Relaxed point defects in CoCuBeSi (F-43m)

Each is one defect in a periodic cell, named by the atoms that it adds and removes. Nearby atoms may have rearranged, and its site needn't be the most stable one. Unless it was free, the lattice is the bulk crystal's, which may come from another functional.

One interstitial H atom (Be6Co6Cu6HSi6, net moment 2.7 μB), relaxed in r2SCAN with the lattice free:
25
Lattice="4.9332 -3.3453 2.4342 -7.4335 10.034 0.065 -12.3883 3.3495 0.1107" pbc="T T T"
Cu -4.939 3.319 0.071
Co -12.386 3.368 0.117
Cu -12.361 6.61 0.122
Co -9.871 6.731 0.125
Cu -14.909 9.959 0.173
Si -1.24 1.629 1.242
Be -3.73 1.636 1.27
Be -8.678 1.661 1.305
Si -6.199 1.672 1.298
Si -8.675 4.893 1.311
Be -11.145 4.982 1.339
Be -6.209 4.985 1.295
Si -3.733 5.009 1.276
H -8.687 6.965 1.317
Be -13.642 8.33 1.345
Si -11.17 8.361 1.328
Si -6.203 8.363 1.28
Be -8.683 8.518 1.311
Cu -2.455 3.255 2.448
Cu -4.988 -0.064 2.487
Co -2.495 -0.003 2.494
Co -7.495 6.727 2.497
Cu -5.004 6.672 2.5
Co -9.928 3.349 2.556
Co -12.413 6.717 2.579
